Relaxed structures: Fm-3m CaSe(100) on P63/mmc Na3As(0001)

6 cells of CaSe(100) on 5 of Na3As(0001), with [01-1] along [1-100]; the film is strained by +3.7% and −0.3% in the plane and −0.4% along its normal. The learned potential PET-MAD placed the film on the substrate, for up to three pairs of terminations. DFT then relaxed up to 6 Å on each side of the interface, with the rest of the substrate held and the rest of the film rigid, and the same atoms of each slab alone.

The interface (25 As, 42 Ca, 75 Na and 42 Se atoms), relaxed in r2SCAN+rVV10:
184
Lattice="0 8.6788 0 -12.5268 -4.3394 0 0 0 56" pbc="T T F"
Na -12.525 -1.445 7.601
Na -7.514 -1.445 7.601
Na -10.019 2.894 7.601
Na -5.009 2.894 7.601
Na -2.503 7.234 7.601
As -10.021 -2.895 9.03
As -7.516 1.444 9.03
As -2.505 1.444 9.03
As -5.01 5.784 9.03
As 0 5.784 9.03
Na -10.02 -0.002 9.11
Na -5.009 -0.002 9.11
Na -12.525 4.338 9.11
Na -7.515 4.338 9.11
Na -2.504 4.338 9.11
Na -7.522 -1.451 10.597
Na -10.027 2.888 10.597
Na -5.016 2.888 10.597
Na -0.006 2.888 10.597
Na -2.511 7.228 10.597
Na -10.034 -2.895 12.015
Na -7.528 1.445 12.015
Na -2.518 1.445 12.015
Na -5.023 5.784 12.015
Na -0.012 5.784 12.015
As -7.516 -1.446 13.534
Na -10.021 0 13.534
Na -5.011 0 13.534
Na 0 0 13.534
As -10.021 2.893 13.534
As -5.011 2.893 13.534
As 0 2.893 13.534
Na -7.516 4.339 13.534
Na -2.505 4.339 13.534
As -2.505 7.232 13.534
Na -10.021 -2.893 15.044
Na -7.516 1.446 15.044
Na -2.505 1.446 15.044
Na -5.011 5.786 15.044
Na 0 5.786 15.044
Na -7.516 -1.446 16.488
Na -10.021 2.893 16.488
Na -5.011 2.893 16.488
Na 0 2.893 16.488
Na -2.505 7.232 16.488
As -10.021 -2.893 17.998
Na -10.021 0 17.998
Na -5.011 0 17.998
Na 0 0 17.998
As -7.516 1.446 17.998
As -2.505 1.446 17.998
Na -7.516 4.339 17.998
Na -2.505 4.339 17.998
As -5.011 5.786 17.998
As 0 5.786 17.998
Na -7.516 -1.446 19.508
Na -10.021 2.893 19.508
Na -5.011 2.893 19.508
Na 0 2.893 19.508
Na -2.505 7.232 19.508
Na -10.021 -2.893 20.953
Na -7.516 1.446 20.953
Na -2.505 1.446 20.953
Na -5.011 5.786 20.953
Na 0 5.786 20.953
As -7.516 -1.446 22.463
Na -10.021 0 22.463
Na -5.011 0 22.463
Na 0 0 22.463
As -10.021 2.893 22.463
As -5.011 2.893 22.463
As 0 2.893 22.463
Na -7.516 4.339 22.463
Na -2.505 4.339 22.463
As -2.505 7.232 22.463
Na -10.106 -3.047 23.976
Na -2.423 1.28 23.973
Na -12.519 1.478 23.968
Na -7.26 1.642 24.072
Na -5.266 5.981 24.068
Na -8.15 -1.068 25.321
Na -4.362 3.283 25.317
Na -9.99 2.526 25.387
Na -0.018 3.092 25.397
Na -2.529 6.846 25.386
Na -12.525 -4.271 26.574
Na -4.994 0.149 26.598
Na -7.527 4.483 26.613
As -10.024 -2.799 26.885
As -2.494 1.546 26.878
As -7.673 1.487 27.054
As -4.855 5.828 27.056
As -0.003 5.845 27.105
Na -10.067 -0.008 27.673
Na -2.463 4.332 27.691
Na -7.096 -1.286 28.117
Na -5.426 3.049 28.118
Na -10.128 3.247 28.129
Na -2.405 7.595 28.127
Na -12.519 -1.418 28.25
Se -10.506 -0.833 30.647
Ca -8.273 1.353 30.642
Se -2.074 3.506 30.649
Ca -4.3 5.693 30.638
Ca -0.022 5.714 30.553
Se -6.305 -0.832 30.775
Ca -4.109 1.312 30.808
Se -10.456 3.487 30.839
Se -6.272 3.509 30.768
Ca -8.472 5.655 30.792
Se -2.124 7.824 30.842
Ca -0.03 1.231 30.942
Ca -10.47 -0.792 33.638
Ca -2.112 3.549 33.639
Se -0.026 5.672 33.646
Ca -6.296 -0.838 33.681
Se -8.364 1.329 33.652
Se -4.184 1.34 33.685
Se -0.028 1.338 33.73
Ca -10.456 3.461 33.715
Ca -6.287 3.506 33.678
Se -8.397 5.679 33.68
Se -4.216 5.669 33.653
Ca -2.125 7.8 33.717
Se -10.466 -0.836 36.617
Se -6.29 -0.836 36.617
Ca -8.378 1.334 36.617
Ca -4.203 1.334 36.617
Ca -0.027 1.334 36.617
Se -10.466 3.503 36.617
Se -6.29 3.503 36.617
Se -2.115 3.503 36.617
Ca -8.378 5.673 36.617
Ca -4.203 5.673 36.617
Ca -0.027 5.673 36.617
Se -2.115 7.843 36.617
Ca -10.466 -0.836 39.565
Ca -6.29 -0.836 39.565
Se -8.378 1.334 39.565
Se -4.203 1.334 39.565
Se -0.027 1.334 39.565
Ca -10.466 3.503 39.565
Ca -6.29 3.503 39.565
Ca -2.115 3.503 39.565
Se -8.378 5.673 39.565
Se -4.203 5.673 39.565
Se -0.027 5.673 39.565
Ca -2.115 7.843 39.565
Se -10.466 -0.836 42.513
Se -6.29 -0.836 42.513
Ca -8.378 1.334 42.513
Ca -4.203 1.334 42.513
Ca -0.027 1.334 42.513
Se -10.466 3.503 42.513
Se -6.29 3.503 42.513
Se -2.115 3.503 42.513
Ca -8.378 5.673 42.513
Ca -4.203 5.673 42.513
Ca -0.027 5.673 42.513
Se -2.115 7.843 42.513
Se -8.38 1.333 45.433
Se -4.205 1.333 45.433
Se -0.029 1.333 45.433
Se -8.38 5.672 45.433
Se -4.205 5.672 45.433
Se -0.029 5.672 45.433
Ca -10.464 -0.836 45.476
Ca -6.289 -0.836 45.476
Ca -10.464 3.504 45.476
Ca -6.289 3.504 45.476
Ca -2.113 3.504 45.476
Ca -2.113 7.843 45.476
Ca -8.377 1.332 48.311
Ca -4.201 1.332 48.311
Ca -0.026 1.332 48.311
Ca -8.377 5.672 48.311
Ca -4.201 5.672 48.311
Ca -0.026 5.672 48.311
Se -10.466 -0.837 48.422
Se -6.29 -0.837 48.422
Se -10.466 3.502 48.422
Se -6.29 3.502 48.422
Se -2.115 3.502 48.422
Se -2.115 7.842 48.422

The strained slab of Fm-3m CaSe(100) alone (42 Ca and 42 Se atoms), relaxed in r2SCAN+rVV10:
84
Lattice="0 8.6788 0 -12.5268 -4.3394 0 0 0 30.72" pbc="T T F"
Se -10.468 -0.835 6.502
Se -6.293 -0.833 6.502
Se -10.468 3.505 6.503
Se -6.293 3.505 6.503
Se -2.115 3.507 6.503
Se -2.118 7.845 6.503
Ca -8.379 1.335 6.614
Ca -4.204 1.335 6.616
Ca -0.029 1.335 6.614
Ca -8.378 5.673 6.615
Ca -4.202 5.673 6.616
Ca -0.026 5.675 6.614
Ca -10.466 -0.837 9.448
Ca -6.291 -0.834 9.449
Ca -10.469 3.504 9.449
Ca -6.293 3.505 9.449
Ca -2.114 3.506 9.45
Ca -2.117 7.845 9.449
Se -8.382 1.337 9.491
Se -4.206 1.337 9.492
Se -0.032 1.336 9.491
Se -8.383 5.676 9.491
Se -4.206 5.676 9.492
Se -0.031 5.675 9.491
Se -10.467 -0.832 12.413
Se -6.292 -0.832 12.413
Ca -8.38 1.337 12.413
Ca -4.204 1.337 12.413
Ca -0.029 1.337 12.413
Se -10.467 3.507 12.413
Se -6.292 3.507 12.413
Se -2.116 3.507 12.413
Ca -8.38 5.677 12.413
Ca -4.204 5.677 12.413
Ca -0.029 5.677 12.413
Se -2.116 7.846 12.413
Ca -10.467 -0.832 15.361
Ca -6.292 -0.832 15.361
Se -8.38 1.337 15.361
Se -4.204 1.337 15.361
Se -0.029 1.337 15.361
Ca -10.467 3.507 15.361
Ca -6.292 3.507 15.361
Ca -2.116 3.507 15.361
Se -8.38 5.677 15.361
Se -4.204 5.677 15.361
Se -0.029 5.677 15.361
Ca -2.116 7.846 15.361
Se -10.467 -0.832 18.308
Se -6.292 -0.832 18.308
Ca -8.38 1.337 18.308
Ca -4.204 1.337 18.308
Ca -0.029 1.337 18.308
Se -10.467 3.507 18.308
Se -6.292 3.507 18.308
Se -2.116 3.507 18.308
Ca -8.38 5.677 18.308
Ca -4.204 5.677 18.308
Ca -0.029 5.677 18.308
Se -2.116 7.846 18.308
Se -8.382 1.337 21.229
Se -4.206 1.337 21.229
Se -0.031 1.337 21.229
Se -8.382 5.676 21.229
Se -4.206 5.676 21.229
Se -0.031 5.676 21.229
Ca -10.466 -0.832 21.272
Ca -6.29 -0.832 21.272
Ca -10.466 3.507 21.272
Ca -6.29 3.507 21.272
Ca -2.115 3.507 21.272
Ca -2.115 7.847 21.272
Ca -8.378 1.336 24.107
Ca -4.203 1.336 24.107
Ca -0.027 1.336 24.107
Ca -8.378 5.675 24.107
Ca -4.203 5.675 24.107
Ca -0.027 5.675 24.107
Se -10.467 -0.834 24.218
Se -6.292 -0.833 24.218
Se -10.467 3.506 24.218
Se -6.292 3.506 24.218
Se -2.116 3.506 24.218
Se -2.116 7.845 24.218
